Relaxed crystal structures

TlSmTe2 (R-3m), relaxed in r2SCAN+rVV10:
{"group": "R-3m", "cell": {"a": 4.489, "c": 24.271}, "sites": [["Tl", "3a", 0, 0, 0], ["Sm", "3b", 0, 0, 0.5], ["Te", "6c", 0, 0, 0.2401]]}

TlLuTe2 (P63/mmc), relaxed in r2SCAN+rVV10:
{"group": "P6_3/mmc", "cell": {"a": 4.328, "c": 16.382}, "sites": [["Tl", "2d", "1/3", "2/3", 0.75], ["Lu", "2a", 0, 0, 0], ["Te", "4f", "1/3", "2/3", 0.105]]}

TlLuSe2 (P63/mmc), relaxed in r2SCAN+rVV10:
{"group": "P6_3/mmc", "cell": {"a": 4.05, "c": 15.502}, "sites": [["Tl", "2d", "1/3", "2/3", 0.75], ["Lu", "2a", 0, 0, 0], ["Se", "4f", "1/3", "2/3", 0.101]]}

LuTlPo2 (P63/mmc), relaxed in r2SCAN+rVV10:
{"group": "P6_3/mmc", "cell": {"a": 4.424, "c": 16.67}, "sites": [["Tl", "2d", "1/3", "2/3", 0.75], ["Lu", "2a", 0, 0, 0], ["Po", "4f", "1/3", "2/3", 0.1072]]}

NaTlO2 (R-3m), relaxed in r2SCAN+rVV10:
{"group": "R-3m", "cell": {"a": 3.355, "c": 16.258}, "sites": [["Na", "3a", 0, 0, 0], ["Tl", "3b", 0, 0, 0.5], ["O", "6c", 0, 0, 0.2429]]}

TlYTe2 (P63/mmc), relaxed in r2SCAN+rVV10:
{"group": "P6_3/mmc", "cell": {"a": 4.399, "c": 16.387}, "sites": [["Tl", "2d", "1/3", "2/3", 0.75], ["Y", "2a", 0, 0, 0], ["Te", "4f", "1/3", "2/3", 0.1072]]}
